Relaxed point defects in MgAl2Se4 (I-4)

Each is one defect in a periodic cell, named by the atoms that it adds and removes. Nearby atoms may have rearranged, and its site needn't be the most stable one. Unless it was free, the lattice is the bulk crystal's, which may come from another functional.

One Se vacancy (Al16Mg8Se31, charge +2), relaxed in r2SCAN+rVV10:
55
Lattice="-11.4603 0 0 0 -11.4603 0 -5.7302 -5.7302 10.7065" pbc="T T T"
Al -2.898 -8.632 0.019
Mg -5.674 -5.674 0.018
Al -8.533 -2.898 0.023
Al -2.892 -2.915 0.029
Mg -5.646 -0.084 0.096
Se -7.259 -7.208 1.439
Se -1.479 -7.224 1.37
Se -4.178 -9.981 1.498
Se -4.196 -4.251 1.505
Se -9.9 -4.232 1.459
Se -7.246 -1.512 1.469
Se -1.563 -1.508 1.461
Al -5.722 -8.615 2.701
Al -11.436 -2.851 2.672
Al -5.741 -2.884 2.72
Al -11.841 -8.27 3.12
Se -4.38 -12.79 3.924
Se -10.09 -12.727 3.866
Se -12.892 -10.156 3.937
Se -7.163 -10.104 3.892
Se -10.042 -7.058 3.938
Se -4.369 -7.071 3.921
Se -12.809 -4.378 3.905
Se -7.121 -4.416 3.934
Mg -8.595 -14.28 5.308
Al -5.785 -11.467 5.334
Mg -2.874 -2.864 5.326
Al -11.422 -11.457 5.39
Mg -8.574 -8.624 5.445
Mg -2.958 -8.605 5.42
Al -11.436 -5.663 5.374
Al -5.729 -5.722 5.37
Se -12.762 -7.12 6.741
Se -12.812 -12.828 6.776
Se -7.075 -12.845 6.8
Se -10.13 -10.089 6.848
Se -4.475 -10.088 6.809
Se -7.068 -7.07 6.846
Se -4.373 -4.353 6.795
Se -10.12 -4.287 6.786
Al -14.301 -5.748 7.949
Al -8.59 -11.483 8.049
Al -14.34 -11.424 7.963
Al -8.633 -5.682 8.015
Se -15.671 -13.036 9.204
Se -15.579 -7.293 9.239
Se -12.84 -15.807 9.253
Se -7.217 -15.625 9.251
Se -9.974 -12.994 9.3
Se -12.945 -9.966 9.253
Se -7.224 -9.963 9.303
Se -9.942 -7.264 9.271
Al -13.83 -13.997 10.264
Mg -6.094 -6.183 10.252
Mg -17.097 -11.432 10.698

One Se vacancy (Al16Mg8Se31, charge -2), relaxed in r2SCAN+rVV10:
55
Lattice="-11.4603 0 0 0 -11.4603 0 -5.7302 -5.7302 10.7065" pbc="T T T"
Mg -5.808 -5.78 0.041
Al -8.62 -2.816 0.014
Al -2.786 -2.812 0.016
Mg -11.452 -5.826 0.069
Mg -10.904 -10.785 0.405
Se -7.339 -7.387 1.332
Se -1.407 -1.404 1.342
Se -4.212 -9.983 1.415
Se -4.208 -4.197 1.397
Se -7.212 -1.454 1.418
Se -1.593 -7.239 1.487
Se -9.933 -4.214 1.459
Al -11.581 -9.045 2.456
Al -5.779 -8.61 2.606
Al -11.483 -2.809 2.636
Al -5.701 -2.836 2.661
Se -10.244 -7.304 3.801
Se -10.142 -12.727 3.912
Se -7.122 -10.117 3.918
Se -4.411 -7.079 3.867
Se -7.085 -4.365 3.883
Se -12.794 -4.345 3.937
Se -4.365 -12.798 3.96
Se -13.049 -10.188 4.094
Mg -8.61 -14.285 5.285
Mg -8.643 -8.563 5.312
Al -11.424 -5.835 5.262
Al -5.725 -5.726 5.331
Mg -14.296 -14.311 5.4
Al -11.543 -11.427 5.399
Al -5.748 -11.431 5.379
Mg -2.956 -8.555 5.395
Se -10.013 -4.457 6.672
Se -7.097 -12.834 6.776
Se -10.11 -10.086 6.799
Se -4.463 -10.039 6.85
Se -12.805 -7.129 6.754
Se -7.048 -7.116 6.759
Se -4.356 -4.393 6.772
Se -12.82 -12.809 6.869
Al -8.605 -11.461 8.051
Al -14.385 -11.428 8.074
Al -14.242 -5.72 8.056
Al -8.487 -5.704 8.062
Se -12.747 -15.636 9.042
Se -9.896 -7.243 9.245
Se -7.158 -15.661 9.342
Se -15.684 -12.965 9.278
Se -9.99 -12.976 9.268
Se -7.212 -9.986 9.316
Se -12.981 -9.903 9.299
Se -15.684 -7.048 9.441
Al -14.477 -14.758 10.623
Mg -11.441 -5.702 10.611
Al -8.581 -14.309 10.702

One Se vacancy (Al16Mg8Se31, charge +1, atomic moments summing to 0.3 μB), loosely relaxed in r2SCAN+rVV10:
55
Lattice="-11.4603 0 0 0 -11.4603 0 -5.7302 -5.7302 10.7065" pbc="T T T"
Al -2.89 -8.61 0.027
Al -8.533 -2.899 0.025
Al -2.898 -2.917 0.032
Mg -5.72 -5.719 0.06
Mg -5.669 -0.066 0.082
Se -1.487 -7.21 1.346
Se -9.909 -4.231 1.45
Se -1.558 -1.501 1.446
Se -4.194 -9.97 1.484
Se -7.304 -7.206 1.51
Se -4.206 -4.261 1.497
Se -7.245 -1.512 1.474
Al -5.735 -8.603 2.7
Al -5.73 -2.881 2.718
Al -11.434 -2.845 2.667
Al -12.032 -8.079 3.336
Se -4.372 -12.802 3.941
Se -10.08 -12.741 3.871
Se -12.881 -10.198 3.91
Se -7.135 -10.124 3.908
Se -9.985 -7.063 3.886
Se -4.372 -7.092 3.95
Se -12.797 -4.378 3.897
Se -7.101 -4.402 3.95
Mg -8.6 -14.291 5.321
Al -11.419 -5.731 5.319
Mg -14.314 -2.88 5.337
Al -11.44 -11.462 5.373
Al -5.764 -11.47 5.359
Mg -8.577 -8.624 5.41
Mg -2.903 -8.64 5.396
Al -5.723 -5.731 5.384
Se -12.751 -7.133 6.749
Se -12.812 -12.837 6.788
Se -7.081 -12.849 6.806
Se -10.13 -10.089 6.826
Se -4.446 -10.084 6.811
Se -4.359 -4.367 6.803
Se -10.142 -4.311 6.755
Se -7.078 -7.078 6.851
Al -14.354 -11.455 7.998
Al -8.602 -11.476 8.045
Al -14.276 -5.758 7.967
Al -8.654 -5.68 7.999
Se -12.832 -15.819 9.237
Se -7.247 -15.629 9.237
Se -15.683 -13.042 9.228
Se -15.578 -7.309 9.232
Se -9.98 -12.984 9.302
Se -12.944 -9.974 9.267
Se -7.234 -9.957 9.3
Se -9.945 -7.26 9.279
Al -13.63 -13.809 10.11
Mg -6.12 -6.202 10.197
Mg -17.11 -11.453 10.696

One Mg vacancy (Al16Mg7Se32, charge -1, atomic moments summing to 0.6 μB), relaxed in r2SCAN+rVV10:
55
Lattice="-11.4603 0 0 0 -11.4603 0 -5.7302 -5.7302 10.7065" pbc="T T T"
Al -8.629 -8.626 0.035
Mg -11.459 -5.729 0.004
Al -2.838 -2.837 0.019
Se -10.014 -10.03 1.321
Se -1.428 -1.436 1.295
Se -4.213 -9.957 1.433
Se -7.254 -7.225 1.434
Se -1.539 -7.222 1.423
Se -9.917 -4.246 1.435
Se -4.194 -4.233 1.437
Se -7.241 -1.499 1.437
Al -11.451 -8.646 2.586
Al -11.473 -2.826 2.592
Al -5.729 -8.591 2.669
Al -5.721 -2.866 2.67
Se -10.097 -12.803 3.901
Se -4.34 -12.799 3.909
Se -12.835 -10.119 3.904
Se -7.103 -10.115 3.916
Se -10.131 -7.107 3.903
Se -4.365 -7.076 3.927
Se -12.811 -4.362 3.899
Se -7.091 -4.377 3.928
Al -11.462 -11.46 5.328
Mg -8.6 -8.573 5.346
Al -11.464 -5.726 5.348
Mg -8.615 -2.864 5.348
Al -5.723 -11.455 5.351
Mg -14.3 -8.587 5.352
Al -5.731 -5.731 5.372
Mg -14.32 -2.885 5.355
Se -12.805 -12.823 6.779
Se -7.064 -12.84 6.786
Se -10.107 -10.099 6.77
Se -4.376 -10.078 6.792
Se -12.829 -7.068 6.805
Se -7.074 -7.1 6.797
Se -10.088 -4.388 6.792
Se -4.387 -4.363 6.798
Al -14.317 -11.459 8.041
Al -8.595 -11.467 8.028
Al -14.37 -5.739 8.117
Al -8.557 -5.721 8.106
Se -12.952 -15.649 9.276
Se -15.688 -12.973 9.273
Se -9.963 -12.992 9.261
Se -12.952 -9.928 9.269
Se -7.233 -9.947 9.264
Se -9.982 -7.271 9.268
Se -7.166 -15.775 9.399
Se -15.758 -7.181 9.391
Al -8.561 -14.361 10.668
Mg -11.452 -11.462 10.705
Al -14.35 -8.568 10.686
Mg -11.459 -5.727 10.701

One Al vacancy (Al15Mg8Se32, charge -3), relaxed in r2SCAN+rVV10:
55
Lattice="-11.4603 0 0 0 -11.4603 0 -5.7302 -5.7302 10.7065" pbc="T T T"
Mg -5.73 -11.455 0
Al -2.847 -8.559 0.008
Mg -0.001 -5.729 0.004
Al -8.617 -2.898 0.009
Mg -11.463 -11.459 0.148
Se -4.217 -9.945 1.42
Se -7.217 -7.208 1.376
Se -1.52 -7.184 1.426
Se -9.934 -4.281 1.427
Se -4.244 -4.259 1.379
Se -7.238 -1.515 1.416
Se -9.938 -9.899 1.472
Se -1.52 -1.572 1.465
Al -5.732 -8.579 2.671
Al -5.727 -2.884 2.67
Al -11.557 -8.609 2.77
Al -11.366 -2.862 2.766
Se -10.148 -12.787 3.909
Se -4.364 -12.831 3.906
Se -12.785 -10.137 3.916
Se -7.099 -10.09 3.906
Se -10.094 -7.059 3.938
Se -4.365 -7.089 3.941
Se -12.836 -4.405 3.937
Se -7.097 -4.372 3.94
Mg -8.684 -14.214 5.267
Al -5.733 -11.463 5.335
Mg -14.24 -8.706 5.275
Mg -14.218 -14.24 5.433
Mg -8.693 -8.672 5.433
Al -11.463 -5.731 5.372
Al -5.73 -5.73 5.353
Se -12.791 -12.789 6.8
Se -7.06 -12.836 6.766
Se -10.128 -10.127 6.787
Se -4.407 -10.09 6.766
Se -12.824 -7.106 6.801
Se -7.08 -7.097 6.772
Se -10.094 -4.357 6.794
Se -4.373 -4.36 6.763
Al -14.326 -11.563 7.936
Al -8.603 -11.36 7.929
Al -14.343 -5.738 8.026
Al -8.578 -5.722 8.027
Se -9.892 -12.973 9.236
Se -13.039 -9.945 9.235
Se -12.985 -15.684 9.285
Se -7.211 -15.701 9.326
Se -15.745 -12.985 9.285
Se -7.188 -9.941 9.284
Se -15.715 -7.214 9.329
Se -9.944 -7.232 9.286
Mg -11.464 -11.459 10.558
Al -14.362 -14.309 10.699
Al -8.568 -8.616 10.697

One Al vacancy (Al15Mg8Se32, charge -2, atomic moments summing to 0.6 μB), relaxed in r2SCAN+rVV10:
55
Lattice="-11.4603 0 0 0 -11.4603 0 -5.7302 -5.7302 10.7065" pbc="T T T"
Mg -5.733 -11.46 0.001
Mg -0.004 -5.725 0.002
Al -2.837 -2.878 0.003
Mg -11.461 -11.455 0.098
Se -4.205 -9.948 1.424
Se -7.228 -7.22 1.392
Se -1.514 -7.208 1.429
Se -9.947 -4.246 1.437
Se -4.234 -4.248 1.399
Se -7.255 -1.516 1.427
Se -9.948 -9.915 1.469
Se -1.515 -1.538 1.468
Al -5.731 -8.586 2.672
Al -5.731 -2.882 2.678
Al -11.528 -8.603 2.776
Al -11.407 -2.855 2.777
Se -4.363 -12.82 3.901
Se -7.105 -10.1 3.9
Se -4.364 -7.077 3.925
Se -10.083 -7.042 3.93
Se -12.846 -4.407 3.939
Se -7.104 -4.387 3.93
Se -10.131 -12.793 3.965
Se -12.762 -10.129 3.98
Mg -8.642 -14.269 5.307
Al -5.731 -11.459 5.331
Mg -14.274 -8.663 5.286
Mg -14.268 -14.273 5.416
Mg -8.654 -8.636 5.404
Al -11.464 -5.732 5.372
Al -5.731 -5.733 5.352
Se -12.792 -12.796 6.748
Se -10.122 -10.148 6.721
Se -7.047 -12.838 6.771
Se -4.407 -10.082 6.765
Se -12.822 -7.103 6.802
Se -7.075 -7.099 6.782
Se -10.106 -4.362 6.805
Se -4.385 -4.367 6.777
Al -14.312 -11.526 7.925
Al -8.603 -11.398 7.932
Al -14.341 -5.737 8.033
Al -8.588 -5.732 8.033
Se -9.923 -12.972 9.234
Se -13.003 -9.946 9.234
Se -12.978 -15.673 9.282
Se -7.221 -15.693 9.307
Se -15.712 -12.965 9.275
Se -7.213 -9.943 9.273
Se -9.956 -7.26 9.277
Se -15.713 -7.23 9.31
Mg -11.463 -11.461 10.606
Al -14.361 -14.313 10.703
Al -8.585 -14.291 10.703
Al -14.34 -8.627 10.702

One interstitial Se atom (Al16Mg8Se33, charge -2), loosely relaxed in r2SCAN+rVV10:
57
Lattice="-11.4603 0 0 0 -11.4603 0 -5.7302 -5.7302 10.7065" pbc="T T T"
Mg -5.892 -0.047 0.021
Mg -5.62 -5.873 0.348
Al -3.026 -8.332 0.513
Se -9.856 -10.121 1.286
Se -0.957 -7.193 1.262
Se -9.93 -4.232 1.337
Se -1.498 -1.435 1.293
Se -7.379 -7.385 1.427
Se -4.198 -3.988 1.359
Se -4.338 -10.209 1.46
Se -7.358 -1.527 1.452
Se -3.908 -7.072 2.447
Al -11.479 -2.855 2.54
Al -11.156 -8.607 2.625
Al -5.743 -8.669 2.707
Al -5.738 -2.784 2.68
Se -10.115 -12.798 3.801
Se -12.72 -10.016 3.783
Se -12.801 -4.406 3.795
Se -7.231 -10.417 3.877
Se -7.115 -4.35 3.892
Se -4.352 -12.839 3.982
Se -9.868 -7.136 4.037
Mg -3.065 -8.365 4.747
Se -5.611 -7.835 5.039
Al -11.408 -11.381 5.248
Al -11.407 -5.755 5.25
Mg -8.63 -14.261 5.311
Mg -14.227 -2.885 5.306
Al -5.752 -11.5 5.398
Mg -8.192 -8.57 5.518
Al -5.987 -5.592 5.602
Se -12.94 -7.147 6.477
Se -12.64 -12.842 6.68
Se -4.154 -10.197 6.659
Se -10.039 -10.07 6.713
Se -10.305 -4.191 6.702
Se -4.35 -4.319 6.762
Se -7.106 -12.872 6.867
Se -7.375 -6.669 7.227
Al -14.317 -5.805 7.891
Al -14.143 -11.508 7.957
Al -8.673 -11.488 8.064
Al -8.935 -5.347 8.289
Se -12.951 -15.736 9.133
Se -15.595 -13.012 9.092
Se -7.292 -9.865 9.169
Se -15.661 -7.297 9.178
Se -10.191 -7.184 9.186
Se -9.99 -12.958 9.387
Se -12.84 -10.064 9.364
Se -7.487 -15.435 9.552
Mg -5.568 -11.351 10.402
Mg -5.798 -5.662 10.472
Al -14.33 -14.403 10.584
Al -14.273 -8.64 10.622
Al -8.661 -8.424 10.554

One interstitial Se atom (Al16Mg8Se33, charge -1, atomic moments summing to 0.6 μB), relaxed in r2SCAN+rVV10:
57
Lattice="-11.4603 0 0 0 -11.4603 0 -5.7302 -5.7302 10.7065" pbc="T T T"
Mg -5.755 -5.729 0.098
Al -3.003 -8.469 0.395
Se -1.045 -7.249 1.201
Se -9.845 -10.053 1.336
Se -4.329 -10.251 1.374
Se -7.263 -7.323 1.421
Se -9.924 -4.239 1.362
Se -4.248 -4.106 1.4
Se -7.355 -1.51 1.43
Se -1.52 -1.469 1.353
Al -5.683 -8.713 2.621
Al -11.467 -2.866 2.583
Al -11.219 -8.606 2.659
Se -3.647 -7.216 2.653
Al -5.769 -2.8 2.673
Se -10.089 -12.805 3.817
Se -12.72 -10.072 3.806
Se -12.807 -4.413 3.82
Se -4.368 -12.831 3.944
Se -7.182 -10.336 3.858
Se -7.177 -4.314 3.906
Se -9.93 -7.095 3.996
Mg -2.958 -8.469 4.929
Se -5.461 -7.639 4.865
Al -11.394 -11.417 5.265
Al -11.431 -5.739 5.293
Mg -14.251 -2.872 5.293
Mg -8.654 -14.253 5.366
Al -5.756 -11.497 5.371
Mg -8.275 -8.557 5.428
Al -6 -5.486 5.6
Se -12.918 -7.116 6.581
Se -12.681 -12.835 6.696
Se -4.237 -10.153 6.665
Se -10.034 -10.086 6.711
Se -4.375 -4.251 6.793
Se -10.274 -4.235 6.76
Se -7.084 -12.86 6.862
Se -7.317 -6.789 7.124
Al -14.202 -11.481 7.93
Al -14.361 -5.761 7.923
Al -8.642 -11.481 8.064
Al -8.885 -5.49 8.25
Se -12.973 -15.696 9.142
Se -15.594 -12.969 9.156
Se -12.907 -9.947 9.245
Se -7.294 -9.861 9.199
Se -15.713 -7.258 9.203
Se -10.158 -7.273 9.203
Se -9.974 -12.949 9.406
Se -7.437 -15.521 9.458
Mg -5.592 -11.313 10.435
Al -14.299 -14.354 10.624
Al -14.323 -8.606 10.629
Al -8.672 -8.497 10.634
Mg -11.64 -5.81 10.637
Mg -5.788 -5.665 10.584

One interstitial Mg atom (Al16Mg9Se32, charge +2), loosely relaxed in r2SCAN+rVV10:
57
Lattice="-11.4603 0 0 0 -11.4603 0 -5.7302 -5.7302 10.7065" pbc="T T T"
Se -1.387 -7.256 1.286
Se -4.314 -4.129 1.291
Se -9.903 -9.952 1.431
Se -4.162 -9.937 1.429
Se -7.247 -7.182 1.436
Se -9.905 -4.214 1.426
Se -1.534 -1.453 1.425
Se -7.26 -1.439 1.422
Al -5.762 -8.625 2.605
Al -11.396 -2.776 2.592
Al -11.382 -8.611 2.718
Mg -2.852 -5.696 2.655
Al -5.786 -2.778 2.717
Se -10.063 -12.757 3.886
Se -4.346 -12.753 3.886
Se -12.826 -10.093 3.887
Se -7.106 -10.097 3.897
Se -10.072 -7.01 3.894
Se -7.095 -4.376 3.899
Se -4.412 -7.153 4.034
Se -12.748 -4.239 4.027
Mg -8.589 -14.285 5.34
Al -11.431 -11.423 5.33
Al -5.732 -11.428 5.34
Mg -8.571 -8.555 5.339
Mg -14.366 -14.184 5.437
Al -11.392 -5.742 5.417
Al -5.767 -5.644 5.419
Mg -14.248 -8.661 5.453
Se -12.749 -12.78 6.798
Se -7.052 -12.812 6.775
Se -4.406 -10.075 6.803
Se -10.107 -10.04 6.763
Se -12.787 -7.067 6.799
Se -7.055 -7.079 6.801
Se -10.1 -4.309 6.796
Se -4.361 -4.319 6.789
Al -14.308 -11.43 8.009
Al -8.586 -11.427 7.975
Al -8.582 -5.695 8.015
Al -14.307 -5.692 8.051
Se -7.2 -15.632 9.231
Se -15.659 -12.983 9.227
Se -9.959 -12.942 9.235
Se -12.962 -9.869 9.22
Se -7.219 -9.906 9.23
Se -9.971 -7.215 9.233
Se -12.925 -15.624 9.259
Se -15.699 -7.217 9.254
Al -8.63 -14.341 10.612
Mg -11.551 -11.481 10.583
Mg -17.074 -11.362 10.571
Al -8.537 -8.504 10.612
Mg -11.445 -17.158 10.694
Mg -17.176 -17.145 10.691
Al -14.306 -14.305 10.696
Al -14.316 -8.545 10.684

One interstitial Al atom (Al17Mg8Se32, charge +3), loosely relaxed in r2SCAN+rVV10:
57
Lattice="-11.4603 0 0 0 -11.4603 0 -5.7302 -5.7302 10.7065" pbc="T T T"
Mg -0.014 -11.44 0.002
Al -8.599 -8.596 0.011
Al -8.599 -2.865 0.008
Mg -5.717 -0.016 0
Se -9.96 -9.951 1.448
Se -4.161 -9.973 1.441
Se -1.485 -7.211 1.353
Se -4.244 -4.253 1.354
Se -7.228 -1.514 1.439
Se -1.568 -1.492 1.437
Se -7.267 -7.196 1.456
Se -9.921 -4.269 1.459
Al -5.762 -8.643 2.573
Al -11.431 -2.824 2.57
Al -2.865 -5.733 2.672
Al -11.409 -8.636 2.778
Al -5.781 -2.828 2.773
Se -10.121 -12.836 3.903
Se -4.336 -12.785 3.889
Se -12.861 -10.135 3.894
Se -7.079 -10.086 3.907
Se -10.089 -7.03 3.912
Se -7.106 -4.428 3.909
Se -4.342 -7.107 3.996
Se -12.851 -4.357 3.998
Al -11.461 -11.466 5.341
Al -5.733 -11.457 5.341
Mg -8.614 -2.875 5.348
Mg -8.575 -8.58 5.351
Mg -2.951 -14.211 5.479
Mg -14.237 -8.707 5.487
Al -11.417 -5.825 5.463
Al -5.774 -5.636 5.459
Se -7.064 -12.85 6.756
Se -12.768 -12.825 6.817
Se -10.123 -10.075 6.75
Se -4.42 -10.1 6.812
Se -7.043 -7.109 6.812
Se -10.141 -4.351 6.807
Se -4.375 -4.343 6.845
Se -12.808 -7.121 6.856
Al -14.329 -11.465 8.028
Al -8.596 -11.463 7.951
Al -8.593 -5.73 8.025
Al -14.325 -5.73 8.101
Se -7.221 -15.642 9.246
Se -15.692 -13.018 9.244
Se -9.983 -12.971 9.208
Se -12.973 -9.906 9.241
Se -7.214 -9.947 9.203
Se -9.974 -7.275 9.244
Se -12.942 -15.66 9.302
Se -15.716 -7.255 9.302
Al -8.691 -14.368 10.597
Mg -11.574 -11.542 10.573
Mg -17.081 -11.373 10.572
Al -8.506 -8.552 10.595

One interstitial Al atom (Al17Mg8Se32, charge +2, atomic moments summing to 0.4 μB), relaxed in r2SCAN+rVV10:
57
Lattice="-11.4603 0 0 0 -11.4603 0 -5.7302 -5.7302 10.7065" pbc="T T T"
Se -1.499 -7.219 1.317
Se -4.213 -9.986 1.433
Se -9.979 -9.936 1.409
Se -7.315 -7.224 1.429
Se -9.894 -4.224 1.44
Se -7.19 -1.545 1.409
Se -1.525 -1.453 1.439
Se -4.16 -4.313 1.457
Al -5.898 -8.742 2.578
Al -11.31 -2.697 2.588
Al -11.446 -8.606 2.728
Al -5.742 -2.871 2.75
Al -2.765 -5.826 2.978
Se -4.357 -12.79 3.902
Se -9.984 -12.698 3.901
Se -7.204 -10.218 3.895
Se -12.85 -10.115 3.901
Se -10.106 -7.034 3.898
Se -7.125 -4.411 3.912
Se -4.576 -7.267 3.988
Se -12.658 -4.143 4.004
Al -11.429 -11.433 5.342
Mg -8.593 -8.595 5.333
Mg -8.61 -14.314 5.37
Mg -14.37 -14.215 5.443
Al -5.763 -11.471 5.352
Mg -14.291 -8.646 5.417
Al -11.43 -5.76 5.413
Al -5.816 -5.701 5.423
Se -7.063 -12.853 6.81
Se -12.753 -12.81 6.795
Se -4.41 -10.1 6.785
Se -10.126 -10.05 6.793
Se -12.805 -7.102 6.804
Se -7.075 -7.136 6.822
Se -10.12 -4.363 6.819
Se -4.373 -4.378 6.763
Al -14.314 -11.456 8.005
Al -8.601 -11.452 7.987
Al -8.607 -5.759 8.043
Al -14.327 -5.734 8.052
Se -7.249 -15.653 9.246
Se -15.702 -12.993 9.212
Se -10.002 -12.961 9.227
Se -12.943 -9.927 9.239
Se -7.212 -9.939 9.236
Se -12.96 -15.663 9.267
Se -15.701 -7.254 9.274
Se -9.962 -7.306 9.287
Al -8.705 -14.365 10.619
Mg -17.086 -11.374 10.604
Mg -5.743 -17.165 10.671
Al -14.356 -14.322 10.671
Mg -11.537 -11.52 10.655
Al -14.303 -8.596 10.68
Al -8.503 -8.579 10.677
Mg -11.453 -5.748 10.674

Se in place of one Mg atom (Al16Mg7Se33, charge +2), relaxed in r2SCAN+rVV10:
56
Lattice="-11.4603 0 0 0 -11.4603 0 -5.7302 -5.7302 10.7065" pbc="T T T"
Se -11.451 -11.463 0.017
Al -2.89 -8.566 0.085
Al -8.565 -2.897 0.089
Se -7.271 -7.236 1.434
Se -4.18 -4.227 1.438
Se -4.199 -9.996 1.452
Se -9.873 -9.949 1.478
Se -1.504 -7.216 1.456
Se -9.964 -4.237 1.462
Se -7.256 -1.463 1.453
Se -1.609 -1.493 1.484
Al -11.512 -8.586 2.747
Al -5.732 -8.606 2.678
Al -11.436 -2.876 2.746
Al -5.719 -2.853 2.676
Se -10.097 -12.766 3.913
Se -4.337 -12.79 3.907
Se -12.851 -10.152 3.92
Se -7.11 -10.124 3.912
Se -10.088 -7.097 3.933
Se -4.356 -7.061 3.874
Se -12.849 -4.385 3.933
Se -7.103 -4.39 3.872
Mg -2.882 -8.59 5.325
Al -5.731 -5.726 5.305
Mg -8.577 -2.852 5.309
Mg -14.327 -14.3 5.383
Al -11.466 -11.457 5.39
Al -5.723 -11.454 5.354
Mg -8.589 -8.622 5.383
Al -11.459 -5.728 5.367
Se -7.059 -12.852 6.787
Se -12.791 -12.831 6.831
Se -10.126 -10.091 6.825
Se -4.394 -10.06 6.796
Se -12.82 -7.11 6.8
Se -7.024 -7.121 6.774
Se -10.083 -4.346 6.785
Se -4.432 -4.336 6.774
Al -8.582 -11.473 8.017
Al -14.335 -11.446 8.021
Al -8.592 -5.793 7.953
Al -14.323 -5.665 7.951
Se -12.958 -15.674 9.243
Se -7.185 -15.639 9.235
Se -15.72 -12.979 9.245
Se -7.208 -9.933 9.245
Se -15.723 -7.283 9.226
Se -9.972 -7.237 9.243
Se -9.935 -13.022 9.267
Se -12.981 -9.903 9.275
Al -14.289 -14.273 10.625
Al -8.638 -8.637 10.627
Mg -11.453 -11.463 10.703
Mg -5.731 -11.456 10.701
Mg -11.463 -5.725 10.697

Se in place of one Mg atom (Al16Mg7Se33, charge -2), relaxed in r2SCAN+rVV10:
56
Lattice="-11.4603 0 0 0 -11.4603 0 -5.7302 -5.7302 10.7065" pbc="T T T"
Al -2.855 -2.859 0.036
Mg -5.762 -0.013 0.003
Al -8.747 -8.794 0.163
Se -11.001 -10.113 0.402
Se -1.497 -1.486 1.322
Se -4.202 -9.942 1.374
Se -7.225 -7.234 1.389
Se -1.608 -7.202 1.405
Se -9.949 -4.262 1.414
Se -4.219 -4.275 1.433
Se -7.247 -1.558 1.43
Se -9.243 -10.107 2.153
Al -11.459 -8.772 2.42
Al -5.662 -8.526 2.621
Al -11.545 -2.869 2.561
Al -5.739 -2.916 2.667
Se -10.239 -7.107 3.796
Se -10.153 -12.934 3.947
Se -4.353 -12.849 3.901
Se -12.843 -10.154 3.862
Se -4.323 -7.047 3.94
Se -12.888 -4.393 3.866
Se -7.106 -4.41 3.943
Se -6.896 -10.006 4.042
Mg -8.669 -8.542 5.209
Al -11.494 -11.498 5.295
Mg -14.295 -8.629 5.343
Al -11.531 -5.758 5.275
Al -5.646 -11.507 5.39
Al -5.74 -5.758 5.385
Mg -8.626 -2.928 5.398
Mg -2.874 -2.916 5.36
Se -10.118 -10.095 6.672
Se -12.821 -12.849 6.775
Se -7.087 -12.824 6.757
Se -4.336 -10.128 6.817
Se -12.824 -7.104 6.769
Se -7.144 -7.131 6.751
Se -10.19 -4.431 6.754
Se -4.395 -4.394 6.811
Al -8.624 -11.439 7.977
Al -8.644 -5.76 8.038
Al -14.285 -11.48 8.09
Al -14.397 -5.835 8.096
Se -7.342 -15.583 9.107
Se -10.031 -12.939 9.191
Se -7.27 -9.954 9.241
Se -13.056 -15.72 9.32
Se -12.923 -9.919 9.259
Se -15.766 -7.303 9.279
Se -10.003 -7.286 9.283
Se -15.641 -12.967 9.351
Al -8.623 -14.289 10.6
Al -14.388 -8.588 10.644
Mg -11.477 -11.452 10.689
Mg -5.77 -11.471 10.693

Se in place of one Mg atom (Al16Mg7Se33, charge -1, atomic moments summing to 0.6 μB), loosely relaxed in r2SCAN+rVV10:
56
Lattice="-11.4603 0 0 0 -11.4603 0 -5.7302 -5.7302 10.7065" pbc="T T T"
Al -8.642 -8.672 0.029
Mg -11.444 -5.718 0.001
Al -8.652 -2.851 0.018
Mg -5.731 -0.033 -0.001
Al -2.841 -2.873 0.076
Se -4.177 -9.975 1.388
Se -1.447 -7.347 1.357
Se -7.216 -7.221 1.384
Se -1.511 -1.503 1.392
Se -9.936 -4.263 1.473
Se -4.234 -4.271 1.456
Se -7.251 -1.515 1.458
Se -9.56 -9.967 1.841
Al -5.677 -8.561 2.615
Al -11.542 -2.873 2.622
Al -11.425 -8.683 2.691
Al -5.739 -2.893 2.696
Se -4.354 -12.823 3.918
Se -12.845 -10.175 3.9
Se -6.999 -10.07 3.927
Se -10.144 -7.075 3.934
Se -4.332 -7.069 3.91
Se -12.884 -4.426 3.894
Se -10.131 -12.891 3.951
Se -7.113 -4.405 3.951
Al -11.471 -11.503 5.347
Mg -14.314 -8.621 5.34
Mg -8.599 -8.595 5.307
Al -11.551 -5.761 5.35
Al -5.688 -11.457 5.354
Al -5.73 -5.76 5.362
Mg -8.625 -2.916 5.411
Mg -2.867 -2.9 5.356
Se -7.086 -12.792 6.746
Se -10.123 -10.093 6.743
Se -12.819 -12.845 6.805
Se -4.372 -10.088 6.808
Se -7.078 -7.154 6.776
Se -12.854 -7.131 6.815
Se -10.188 -4.432 6.779
Se -4.395 -4.389 6.791
Al -8.6 -11.44 8.012
Al -8.659 -5.826 7.997
Al -14.31 -11.453 8.06
Al -14.4 -5.791 8.094
Se -7.384 -15.542 8.954
Se -10 -12.939 9.239
Se -12.992 -15.716 9.288
Se -15.678 -12.973 9.292
Se -7.247 -9.958 9.287
Se -12.975 -9.895 9.273
Se -15.785 -7.25 9.349
Se -9.985 -7.32 9.294
Se -16.828 -16.122 10.614
Al -8.614 -14.347 10.601
Mg -11.476 -11.421 10.683
